Relaxed structures from a DFT study of these cases:
- Fe (Im-3m)
- pseudomorphic Fe on Au(110)

They can include metastable forms and reference structures, such as a clean host or a free molecule. Learned potentials proposed many of the starting structures, and made any amorphous part.

Whole layers (Au11Fe, net moment 3.4 μB), relaxed in r2SCAN+rVV10 with the first 3 atoms held:
12
Lattice="2.8996 0 0 0 4.1007 0 0 0 36.5" pbc="T T F"
Au 0 0 2
Au 1.45 2.05 3.45
Au 0 0 4.9
Au 1.45 2.05 6.351
Au 0 0 7.807
Au 1.45 2.05 9.252
Au 0 0 10.712
Au 1.45 2.05 12.151
Au 0 0 13.636
Au 1.45 2.05 15.019
Au 0 0 16.8
Fe 1.45 2.05 17.583

Whole layers (Au11Fe, net moment 3.4 μB), relaxed in r2SCAN+rVV10 with the first 3 atoms held:
12
Lattice="2.8996 0 0 0 4.1007 0 0 0 36.5" pbc="T T F"
Au 0 0 2
Au 1.45 2.05 3.45
Au 0 0 4.9
Au 1.443 2.05 6.351
Au 2.885 0 7.804
Au 1.429 2.051 9.254
Au 2.871 0 10.704
Au 1.415 2.051 12.156
Au 2.876 0.001 13.627
Au 1.441 2.051 15.03
Au 1.248 0.001 17.037
Fe 2.719 2.051 17.367

Whole layers (Au11Fe, net moment 3.3 μB), relaxed in PBEsol with the first 3 atoms held:
12
Lattice="2.8872 0 0 0 4.0832 0 0 0 36.3441" pbc="T T F"
Au 0 0 1.992
Au 1.444 2.042 3.435
Au 0 0 4.879
Au 1.444 2.042 6.32
Au 0 0 7.773
Au 1.444 2.042 9.208
Au 0 0 10.666
Au 1.444 2.042 12.097
Au 0 0 13.573
Au 1.444 2.042 14.975
Au 0 0 16.672
Fe 1.444 2.042 17.519

Whole layers (Au11Fe, net moment 3.2 μB), relaxed in PBEsol with the first 3 atoms held:
12
Lattice="2.8872 0 0 0 4.0832 0 0 0 36.3441" pbc="T T F"
Au 0 0 1.992
Au 1.444 2.042 3.435
Au 0 0 4.879
Au 1.446 2.041 6.322
Au 0.004 4.082 7.769
Au 1.45 2.04 9.211
Au 0.008 4.082 10.656
Au 1.453 2.04 12.101
Au 0.011 4.081 13.562
Au 1.455 2.04 14.965
Au 1.458 4.081 16.892
Fe 0.014 2.04 17.299

Whole layers (Au11Fe, net moment 3.3 μB), relaxed in rev-vdW-DF2 with the first 3 atoms held:
12
Lattice="2.9225 0 0 0 4.133 0 0 0 36.7876" pbc="T T F"
Au 0 0 2.016
Au 1.461 2.067 3.477
Au 0 0 4.938
Au 1.461 2.067 6.399
Au 0 0 7.869
Au 1.461 2.067 9.323
Au 0 0 10.797
Au 1.461 2.066 12.247
Au 0 0 13.74
Au 1.461 2.066 15.158
Au 0 0 16.897
Fe 1.461 2.067 17.734

Whole layers (Au11Fe, net moment 3.2 μB), relaxed in rev-vdW-DF2 with the first 3 atoms held:
12
Lattice="2.9225 0 0 0 4.133 0 0 0 36.7876" pbc="T T F"
Au 0 0 2.016
Au 1.461 2.067 3.477
Au 0 0 4.938
Au 1.461 2.067 6.401
Au 2.922 0 7.864
Au 1.46 2.067 9.326
Au 2.921 0.001 10.787
Au 1.46 2.067 12.252
Au 2.921 0.001 13.729
Au 1.46 2.067 15.155
Au 1.46 0.001 17.193
Fe 2.921 2.067 17.451

Whole layers (Au11Fe, net moment 3.3 μB), relaxed in RPBE with the first 3 atoms held:
12
Lattice="2.9686 0 0 0 4.1982 0 0 0 37.368" pbc="T T F"
Au 0 0 2.048
Au 1.484 2.099 3.532
Au 0 0 5.016
Au 1.484 2.099 6.503
Au 0 0 7.992
Au 1.484 2.099 9.474
Au 0 0 10.966
Au 1.484 2.099 12.445
Au 0 0 13.958
Au 1.484 2.099 15.385
Au 0 0 17.271
Fe 1.484 2.099 17.982

Whole layers (Au11Fe, net moment 3.3 μB), relaxed in RPBE with the first 3 atoms held:
12
Lattice="2.9686 0 0 0 4.1982 0 0 0 37.368" pbc="T T F"
Au 0 0 2.048
Au 1.484 2.099 3.532
Au 0 0 5.016
Au 1.485 2.1 6.502
Au 0.001 4.197 7.992
Au 1.487 2.094 9.474
Au 0.003 4.186 10.965
Au 1.488 2.097 12.447
Au 0.004 0.042 13.969
Au 1.489 2.152 15.394
Fe 0.005 3 17.451
Au 1.489 0.87 18.163

Whole layers (Au11Fe2, net moment 5.8 μB), relaxed in PBEsol with the first 3 atoms held:
13
Lattice="2.8872 0 0 0 4.0832 0 0 0 36.3441" pbc="T T F"
Au 0 0 1.992
Au 1.444 2.042 3.435
Au 0 0 4.879
Au 1.444 2.042 6.319
Au 0.001 0 7.77
Au 1.445 2.042 9.206
Au 0 0 10.659
Au 1.443 2.042 12.098
Au 2.882 0 13.546
Au 1.434 2.042 15.004
Au 2.876 0 16.442
Fe 1.06 2.042 17.737
Fe 1.876 0.001 18.758

Whole layers (Au11Fe2, net moment 5.8 μB), relaxed in rev-vdW-DF2 with the first 3 atoms held:
13
Lattice="2.9225 0 0 0 4.133 0 0 0 36.7876" pbc="T T F"
Au 0 0 2.016
Au 1.461 2.067 3.477
Au 0 0 4.938
Au 1.463 2.067 6.398
Au 0.005 0 7.866
Au 1.469 2.067 9.32
Au 0.01 0 10.791
Au 1.473 2.067 12.246
Au 0.009 0 13.715
Au 1.467 2.067 15.186
Au 0.004 0 16.66
Fe 1.133 2.067 17.933
Fe 1.887 0 18.994

Whole layers (Au11Fe2, net moment 6.3 μB), relaxed in r2SCAN+rVV10 with the first 3 atoms held:
13
Lattice="2.8996 0 0 0 4.1007 0 0 0 36.5" pbc="T T F"
Au 0 0 2
Au 1.45 2.05 3.45
Au 0 0 4.9
Au 1.449 2.05 6.349
Au 2.898 0 7.805
Au 1.447 2.05 9.252
Au 2.895 0 10.707
Au 1.443 2.05 12.157
Au 2.887 0 13.609
Au 1.429 2.05 15.08
Au 2.873 0 16.543
Fe 1.154 2.05 17.824
Fe 2.043 0 18.97

Whole layers (Au11Fe2, net moment 5.8 μB), relaxed in PBEsol with the first 3 atoms held:
13
Lattice="2.8872 0 0 0 4.0832 0 0 0 36.3441" pbc="T T F"
Au 0 0 1.992
Au 1.444 2.042 3.435
Au 0 0 4.879
Au 1.445 2.042 6.317
Au 0.003 0 7.769
Au 1.448 2.042 9.203
Au 0.005 0 10.656
Au 1.45 2.042 12.095
Au 0.008 0 13.533
Au 1.452 2.042 15.015
Au 0.009 0 16.388
Fe 0.009 2.042 18.071
Fe 1.452 0 18.563

Whole layers (Au11Fe2, net moment 5.8 μB), relaxed in rev-vdW-DF2 with the first 3 atoms held:
13
Lattice="2.9225 0 0 0 4.133 0 0 0 36.7876" pbc="T T F"
Au 0 0 2.016
Au 1.461 2.067 3.477
Au 0 0 4.938
Au 1.462 2.067 6.397
Au 0.002 0 7.865
Au 1.464 2.067 9.319
Au 0.004 0 10.789
Au 1.467 2.067 12.246
Au 0.006 0 13.704
Au 1.468 2.067 15.203
Au 0.007 0 16.601
Fe 0.007 2.067 18.31
Fe 1.468 0 18.797

Whole layers (Au11Fe2, net moment 5.9 μB), relaxed in RPBE with the first 3 atoms held:
13
Lattice="2.9686 0 0 0 4.1982 0 0 0 37.368" pbc="T T F"
Au 0 0 2.048
Au 1.484 2.099 3.532
Au 0 0 5.016
Au 1.485 2.099 6.5
Au 0.001 0 7.991
Au 1.486 2.099 9.468
Au 0.002 0 10.963
Au 1.487 2.099 12.441
Au 0.003 0 13.925
Au 1.487 2.1 15.446
Au 0.003 0.001 16.872
Fe 0.003 2.1 18.596
Fe 1.488 0 19.108

Whole layers (Au11Fe2, net moment 6.4 μB), relaxed in r2SCAN+rVV10 with the first 3 atoms held:
13
Lattice="2.8996 0 0 0 4.1007 0 0 0 36.5" pbc="T T F"
Au 0 0 2
Au 1.45 2.05 3.45
Au 0 0 4.9
Au 1.45 2.05 6.349
Au 0 0 7.806
Au 1.45 2.05 9.252
Au 0 0 10.707
Au 1.45 2.05 12.16
Au 0 0 13.605
Au 1.45 2.05 15.093
Au 0 0 16.508
Fe 1.45 2.05 17.938
Fe 0 0 19.025

Whole layers (Au11Fe2, net moment 6.3 μB), relaxed in r2SCAN+rVV10 with the first 3 atoms held:
13
Lattice="2.8996 0 0 0 4.1007 0 0 0 36.5" pbc="T T F"
Au 0 0 2
Au 1.45 2.05 3.45
Au 0 0 4.9
Au 1.45 2.05 6.349
Au 0 0 7.805
Au 1.45 2.05 9.25
Au 0 0 10.709
Au 1.45 2.05 12.15
Au 0 0 13.621
Au 1.45 2.05 15.054
Au 0 0 16.615
Fe 1.45 2.05 17.696
Fe 1.45 0 18.975

Whole layers (Au11Fe2, net moment 6.1 μB), relaxed in r2SCAN+rVV10 with the first 3 atoms held:
13
Lattice="2.8996 0 0 0 4.1007 0 0 0 36.5" pbc="T T F"
Au 0 0 2
Au 1.45 2.05 3.45
Au 0 0 4.9
Au 1.45 2.05 6.348
Au 0 0 7.807
Au 1.45 2.05 9.249
Au 0 0 10.709
Au 1.45 2.05 12.154
Au 0 0 13.603
Au 1.45 2.05 15.089
Au 0 0 16.487
Fe 0 2.05 18.128
Fe 1.45 0 18.721

Whole layers (Au11Fe2, net moment 6.4 μB), relaxed in r2SCAN+rVV10 with the first 3 atoms held:
13
Lattice="2.8996 0 0 0 4.1007 0 0 0 36.5" pbc="T T F"
Au 0 0 2
Au 1.45 2.05 3.45
Au 0 0 4.9
Au 1.45 2.05 6.348
Au 0 0 7.809
Au 1.45 2.05 9.254
Au 0 0 10.711
Au 1.45 2.05 12.169
Au 0 0 13.602
Au 1.45 2.05 15.121
Au 0 0 16.485
Fe 0 2.05 17.965
Fe 0 0 19.239

Whole layers (Au11Fe2, net moment 6.3 μB), relaxed in r2SCAN+rVV10 with the first 3 atoms held:
13
Lattice="2.8996 0 0 0 4.1007 0 0 0 36.5" pbc="T T F"
Au 0 0 2
Au 1.45 2.05 3.45
Au 0 0 4.9
Au 1.449 2.05 6.349
Au 2.898 0 7.805
Au 1.448 2.05 9.252
Au 2.897 0 10.706
Au 1.446 2.05 12.159
Au 0 0 13.603
Au 1.454 2.05 15.093
Au 0.002 0 16.505
Fe 1.779 2.051 17.935
Fe 0.568 0.001 18.969

Whole layers (Au11Fe3, net moment 8.3 μB), relaxed in PBEsol with the first 3 atoms held:
14
Lattice="2.8872 0 0 0 4.0832 0 0 0 36.3441" pbc="T T F"
Au 0 0 1.992
Au 1.444 2.042 3.435
Au 0 0 4.879
Au 1.444 2.042 6.319
Au 0 0 7.769
Au 1.444 2.042 9.207
Au 0 0 10.659
Au 1.444 2.042 12.095
Au 0 0 13.558
Au 1.443 2.042 14.978
Au 0 0 16.539
Fe 1.443 2.042 17.611
Fe 1.443 0 18.922
Fe 0 2.042 19.473

Whole layers (Au11Fe3, net moment 8.4 μB), relaxed in rev-vdW-DF2 with the first 3 atoms held:
14
Lattice="2.9225 0 0 0 4.133 0 0 0 36.7876" pbc="T T F"
Au 0 0 2.016
Au 1.461 2.067 3.477
Au 0 0 4.938
Au 1.461 2.067 6.399
Au 0 0 7.866
Au 1.461 2.067 9.323
Au 0 0 10.793
Au 1.461 2.067 12.249
Au 0 0 13.729
Au 1.461 2.067 15.168
Au 0 0 16.753
Fe 1.461 2.067 17.834
Fe 1.461 0 19.158
Fe 0 2.066 19.708

Whole layers (Au11Fe3, net moment 8.7 μB), relaxed in RPBE with the first 3 atoms held:
14
Lattice="2.9686 0 0 0 4.1982 0 0 0 37.368" pbc="T T F"
Au 0 0 2.048
Au 1.484 2.099 3.532
Au 0 0 5.016
Au 1.484 2.099 6.502
Au 0 0 7.993
Au 1.484 2.099 9.475
Au 0 0 10.967
Au 1.484 2.1 12.45
Au 0 0.001 13.951
Au 1.484 2.1 15.421
Au 0 0.001 17.038
Fe 1.484 2.1 18.145
Fe 1.484 0.001 19.489
Fe 0 2.1 20.058

Whole layers (Au11Fe3, net moment 9 μB), relaxed in r2SCAN+rVV10 with the first 3 atoms held:
14
Lattice="2.8996 0 0 0 4.1007 0 0 0 36.5" pbc="T T F"
Au 0 0 2
Au 1.45 2.05 3.45
Au 0 0 4.9
Au 1.451 2.05 6.35
Au 0.002 0 7.81
Au 1.453 2.05 9.255
Au 0.005 0 10.715
Au 1.457 2.05 12.16
Au 0.009 0 13.63
Au 1.464 2.05 15.065
Au 0.068 0 16.634
Fe 1.581 2.05 17.739
Fe 1.463 0 19.07
Fe 0.06 2.05 19.668

Whole layers (Au11Fe3, net moment 9 μB), relaxed in r2SCAN+rVV10 with the first 3 atoms held:
14
Lattice="2.8996 0 0 0 4.1007 0 0 0 36.5" pbc="T T F"
Au 0 0 2
Au 1.45 2.05 3.45
Au 0 0 4.9
Au 1.45 2.051 6.348
Au 0 0.002 7.811
Au 1.45 2.055 9.254
Au 0 0.007 10.715
Au 1.45 2.06 12.167
Au 0 0.009 13.611
Au 1.45 2.055 15.11
Au 0 0.017 16.482
Fe 1.45 2.548 18.248
Fe 0 0.565 18.921
Fe 0 2.624 20.152

Whole layers (Au11Fe3, net moment 9 μB), relaxed in r2SCAN+rVV10 with the first 3 atoms held:
14
Lattice="2.8996 0 0 0 4.1007 0 0 0 36.5" pbc="T T F"
Au 0 0 2
Au 1.45 2.05 3.45
Au 0 0 4.9
Au 1.45 2.05 6.349
Au 0 0 7.81
Au 1.45 2.05 9.254
Au 0 0 10.715
Au 1.45 2.051 12.16
Au 0 0.001 13.631
Au 1.45 2.052 15.064
Au 0 0.002 16.635
Fe 1.45 2.053 17.737
Fe 1.45 0.002 19.072
Fe 0 2.053 19.662

Whole layers (Au11Fe3, net moment 9.3 μB), relaxed in r2SCAN+rVV10 with the first 3 atoms held:
14
Lattice="2.8996 0 0 0 4.1007 0 0 0 36.5" pbc="T T F"
Au 0 0 2
Au 1.45 2.05 3.45
Au 0 0 4.9
Au 1.45 2.05 6.35
Au 0 0 7.813
Au 1.45 2.05 9.256
Au 0 0 10.723
Au 1.45 2.051 12.162
Au 0 0.001 13.642
Au 1.45 2.051 15.07
Au 0 0.001 16.653
Fe 1.45 2.051 17.729
Fe 1.45 0.001 19.008
Fe 1.45 2.051 20.208

Whole layers (Au11Fe3, net moment 9 μB), relaxed in r2SCAN+rVV10 with the first 3 atoms held:
14
Lattice="2.8996 0 0 0 4.1007 0 0 0 36.5" pbc="T T F"
Au 0 0 2
Au 1.45 2.05 3.45
Au 0 0 4.9
Au 1.45 2.051 6.347
Au 0 0.001 7.807
Au 1.45 2.051 9.25
Au 0 0.001 10.709
Au 1.45 2.052 12.158
Au 0 0.002 13.601
Au 1.45 2.053 15.093
Au 0 0.003 16.478
Fe 0 2.054 18.187
Fe 1.45 0.004 18.72
Fe 1.45 2.055 20.033

Whole layers (Au11Fe3, net moment 9.4 μB), relaxed in r2SCAN+rVV10 with the first 3 atoms held:
14
Lattice="2.8996 0 0 0 4.1007 0 0 0 36.5" pbc="T T F"
Au 0 0 2
Au 1.45 2.05 3.45
Au 0 0 4.9
Au 1.45 2.051 6.347
Au 0 0.001 7.81
Au 1.45 2.052 9.251
Au 0 0.002 10.712
Au 1.45 2.053 12.162
Au 0 0.003 13.605
Au 1.45 2.053 15.108
Au 0 0.007 16.49
Fe 0 2.059 17.946
Fe 1.45 3.973 18.993
Fe 0 1.857 20.148

Whole layers (Au11Fe3, net moment 9.1 μB), relaxed in r2SCAN+rVV10 with the first 3 atoms held:
14
Lattice="2.8996 0 0 0 4.1007 0 0 0 36.5" pbc="T T F"
Au 0 0 2
Au 1.45 2.05 3.45
Au 0 0 4.9
Au 1.45 2.05 6.348
Au 0 0 7.811
Au 1.45 2.05 9.254
Au 0 0 10.713
Au 1.45 2.05 12.169
Au 0 0 13.604
Au 1.45 2.051 15.12
Au 0 0 16.482
Fe 0 2.051 17.952
Fe 0 0.001 19.273
Fe 1.45 2.051 19.865

Whole layers (Au11Fe3, net moment 9.3 μB), relaxed in r2SCAN+rVV10 with the first 3 atoms held:
14
Lattice="2.8996 0 0 0 4.1007 0 0 0 36.5" pbc="T T F"
Au 0 0 2
Au 1.45 2.05 3.45
Au 0 0 4.9
Au 1.45 2.05 6.349
Au 0 0 7.814
Au 1.45 2.05 9.255
Au 0 0 10.721
Au 1.45 2.05 12.169
Au 0 0 13.617
Au 1.45 2.05 15.12
Au 0 0 16.502
Fe 0 2.05 17.955
Fe 0 0 19.223
Fe 0 2.05 20.428

Whole layers (Au11Fe, net moment 3.3 μB), relaxed in r2SCAN+rVV10 with the first 3 atoms held:
12
Lattice="2.8996 0 0 0 4.1007 0 0 0 36.5" pbc="T T F"
Au 0 0 2
Au 1.45 2.05 3.45
Au 0 0 4.9
Au 1.45 2.05 6.347
Au 0 0 7.808
Au 1.45 2.05 9.245
Au 0 0 10.718
Au 1.45 2.05 12.137
Au 0 0 13.652
Au 1.45 2.05 15.023
Fe 0 0 16.473
Au 1.45 2.05 17.753

Whole layers (Au11Fe, net moment 3.1 μB), relaxed in PBEsol with the first 3 atoms held:
12
Lattice="2.8872 0 0 0 4.0832 0 0 0 36.3441" pbc="T T F"
Au 0 0 1.992
Au 1.444 2.042 3.435
Au 0 0 4.879
Au 1.445 2.042 6.318
Au 0.002 0 7.768
Au 1.447 2.042 9.201
Au 0.004 0 10.662
Au 1.449 2.041 12.079
Au 0.006 0 13.581
Au 1.45 2.041 14.937
Fe 0.007 0 16.374
Au 1.451 2.042 17.621

Whole layers (Au11Fe, net moment 3.2 μB), relaxed in rev-vdW-DF2 with the first 3 atoms held:
12
Lattice="2.9225 0 0 0 4.133 0 0 0 36.7876" pbc="T T F"
Au 0 0 2.016
Au 1.461 2.067 3.477
Au 0 0 4.938
Au 1.462 2.067 6.396
Au 0.003 0 7.865
Au 1.465 2.067 9.316
Au 0.005 0 10.795
Au 1.466 2.067 12.229
Au 0.005 0 13.753
Au 1.467 2.067 15.127
Fe 0.005 0.001 16.571
Au 1.467 2.067 17.847

Whole layers (Au11Fe, net moment 3.2 μB), relaxed in RPBE with the first 3 atoms held:
12
Lattice="2.9686 0 0 0 4.1982 0 0 0 37.368" pbc="T T F"
Au 0 0 2.048
Au 1.484 2.099 3.532
Au 0 0 5.016
Au 1.485 2.099 6.499
Au 0.002 0 7.992
Au 1.487 2.099 9.464
Au 0.004 0 10.97
Au 1.493 2.099 12.425
Au 0.022 0 13.981
Au 1.51 2.1 15.377
Fe 0.293 0.001 16.861
Au 1.924 2.1 18.136

Whole layers (Au11Fe, net moment 3.3 μB), relaxed in r2SCAN+rVV10 with the first 3 atoms held:
12
Lattice="2.8996 0 0 0 4.1007 0 0 0 36.5" pbc="T T F"
Au 0 0 2
Au 1.45 2.05 3.45
Au 0 0 4.9
Au 1.449 2.05 6.348
Au 2.899 0 7.809
Au 1.449 2.05 9.246
Au 2.898 0 10.719
Au 1.453 2.05 12.14
Au 0.019 0 13.659
Au 1.481 2.05 15.025
Fe 0.469 0 16.52
Au 2.1 2.05 17.716
